Relaxed point defects in Co3NiSi8 (Pm-3m)

Each is one defect in a periodic cell, named by the atoms that it adds and removes. Nearby atoms may have rearranged, and its site needn't be the most stable one. Unless it was free, the lattice is the bulk crystal's, which may come from another functional.

One interstitial H atom (Co12HNi4Si32), relaxed in r2SCAN with the lattice free:
49
Lattice="-5.2723 -5.3567 -5.3686 -5.2723 -5.3567 5.3686 -5.2723 5.3567 5.3686" pbc="T T T"
Si -6.56 -4.022 -4.013
Co -7.875 -5.356 -2.705
Co -5.24 -2.697 -2.657
Si -9.199 -4.01 -1.365
Si -9.199 -1.384 -1.365
Si -6.581 -4.024 -1.348
Si -6.581 -1.371 -1.348
Si -3.925 -1.356 -1.327
H -9.453 -8.054 0.003
Co -8.004 -8.054 0.003
Ni -10.506 -5.363 0.003
Co -7.893 -2.697 0.003
Ni -10.506 -0.031 0.003
Ni -5.275 0.003 0.003
Si -3.925 -1.356 1.332
Si -3.923 1.341 1.345
Si -11.833 -6.729 1.355
Si -9.212 -6.658 1.439
Si -11.847 -4.025 1.352
Si -9.199 -4.01 1.37
Si -6.581 -4.024 1.353
Si -11.847 -1.369 1.352
Si -9.199 -1.384 1.37
Si -6.581 -1.371 1.353
Si -9.212 1.264 1.439
Si -6.608 1.335 1.353
Co -13.148 -5.395 2.663
Co -7.875 -5.356 2.71
Co -10.544 -2.697 2.707
Co -5.24 -2.697 2.662
Co -7.875 -0.038 2.71
Co -5.272 2.66 2.667
Si -3.94 -1.302 3.935
Si -11.88 -4.022 4.021
Si -9.195 -4.015 4.029
Si -6.56 -4.022 4.018
Si -11.88 -1.373 4.021
Si -9.195 -1.379 4.029
Si -6.56 -1.372 4.018
Si -9.198 1.319 4.041
Si -6.575 1.332 4.022
Si -6.575 3.988 4.022
Co -7.862 -2.697 5.371
Ni -10.547 -0.041 5.371
Co -7.884 2.66 5.371
Si -11.88 -1.373 6.722
Si -9.195 -1.379 6.713
Si -9.198 1.319 6.701
Si -9.212 1.264 9.303
